Relaxed point defects in Zr8C4N3 (C2/m)

Each is one defect in a periodic cell, named by the atoms that it adds and removes. Nearby atoms may have rearranged, and its site needn't be the most stable one. Unless it was free, the lattice is the bulk crystal's, which may come from another functional.

One Zr vacancy (C16N12Zr31), relaxed in r2SCAN:
59
Lattice="0 -9.3177 0 -9.3031 4.6589 4.6587 -18.6159 18.6354 -0.0065" pbc="T T T"
C -2.311 -7 0.017
C -4.641 -4.659 0.007
Zr -2.362 -4.659 0.011
Zr -4.648 -2.387 0.006
C -2.311 -2.317 0.017
C -9.308 0 0.001
Zr -2.241 0 0.044
Zr -4.648 2.387 0.006
Zr -13.965 6.931 -0.002
C -16.304 7 0.012
Zr -16.371 9.318 0.018
Zr -11.589 9.318 0.004
C -16.304 11.635 0.012
Zr -13.965 11.704 -0.002
Zr -16.249 13.977 0.015
C -13.968 13.977 0
Zr -18.614 11.547 0.05
Zr -18.614 16.406 0.05
N -6.978 -4.659 2.346
Zr -4.65 -4.659 2.273
N -9.305 -2.338 2.34
Zr -7.005 -2.326 2.329
N -11.61 0 2.339
Zr -9.307 0 2.271
C -7.007 0 2.339
N -13.952 2.337 2.331
N -9.305 2.338 2.34
Zr -7.005 2.326 2.329
Zr -11.608 2.361 2.328
N -16.278 4.659 2.329
Zr -13.953 4.659 2.267
C -11.63 4.659 2.338
Zr -9.308 4.659 2.325
Zr -16.313 7.045 2.33
N -13.952 6.981 2.331
Zr -11.608 6.957 2.328
C -16.159 9.318 2.325
Zr -20.903 11.623 2.328
Zr -16.313 11.59 2.33
N -23.273 11.654 2.329
N -18.615 11.763 2.336
C -20.945 13.977 2.328
N -18.615 16.19 2.336
N -23.273 16.299 2.329
Zr -20.903 16.33 2.328
N -21.098 18.635 2.321
Zr -13.919 9.318 2.391
Zr -18.612 13.977 2.384
Zr -23.309 18.635 2.385
C -9.3 4.659 4.555
Zr -18.608 6.936 4.604
C -20.92 7.005 4.638
C -16.299 7.005 4.641
Zr -21 9.318 4.599
Zr -16.218 9.318 4.624
C -20.92 11.63 4.638
C -16.299 11.631 4.641
Zr -18.608 11.7 4.604
Zr -16.328 4.659 4.655

One N vacancy (C16N11Zr32), relaxed in r2SCAN:
59
Lattice="0 -9.3177 0 -9.3031 4.6589 4.6587 -18.6159 18.6354 -0.0065" pbc="T T T"
Zr -4.645 -2.379 0.006
C -2.329 -2.314 0.01
C -9.307 0 -0.001
C -6.981 2.329 -0.002
C -2.329 2.314 0.01
Zr -4.645 2.379 0.006
Zr -6.925 4.659 0.008
C -6.981 6.988 -0.002
Zr -11.587 9.318 0.025
Zr -18.623 11.58 0.003
C -16.289 11.647 -0.006
Zr -16.251 13.977 0.005
C -13.973 13.977 -0.004
C -16.289 16.306 -0.006
Zr -18.623 16.374 0.003
Zr -11.673 4.659 0.077
Zr -4.668 -4.659 2.263
N -9.306 -2.326 2.327
Zr -6.986 -2.32 2.332
N -4.658 -2.324 2.325
Zr -9.295 0 2.263
C -6.975 0 2.337
Zr -11.632 2.323 2.327
N -9.306 2.326 2.327
Zr -6.986 2.32 2.332
N -4.658 2.324 2.325
N -16.289 4.659 2.332
Zr -13.975 4.659 2.261
C -11.632 4.659 2.327
N -6.976 4.659 2.322
N -18.607 6.993 2.329
Zr -16.279 6.998 2.322
N -13.959 6.992 2.327
Zr -11.632 6.994 2.327
Zr -18.53 9.318 2.267
C -16.29 9.318 2.317
N -11.632 9.318 2.327
N -18.607 11.642 2.329
Zr -16.279 11.637 2.322
N -13.959 11.643 2.327
Zr -20.94 11.743 2.324
C -20.94 13.977 2.324
Zr -20.94 16.21 2.324
Zr -9.29 4.659 2.393
Zr -13.97 9.318 2.391
Zr -18.597 13.977 2.391
Zr -23.351 18.635 2.38
Zr -11.678 0 4.629
Zr -16.34 4.659 4.646
Zr -11.592 4.659 4.577
Zr -18.62 6.939 4.647
C -20.936 7.004 4.644
Zr -23.258 11.58 4.645
C -20.936 11.632 4.644
Zr -18.62 11.696 4.647
Zr -25.63 13.977 4.642
Zr -23.258 16.374 4.645
C -13.958 9.318 4.655
C -27.908 13.977 4.651
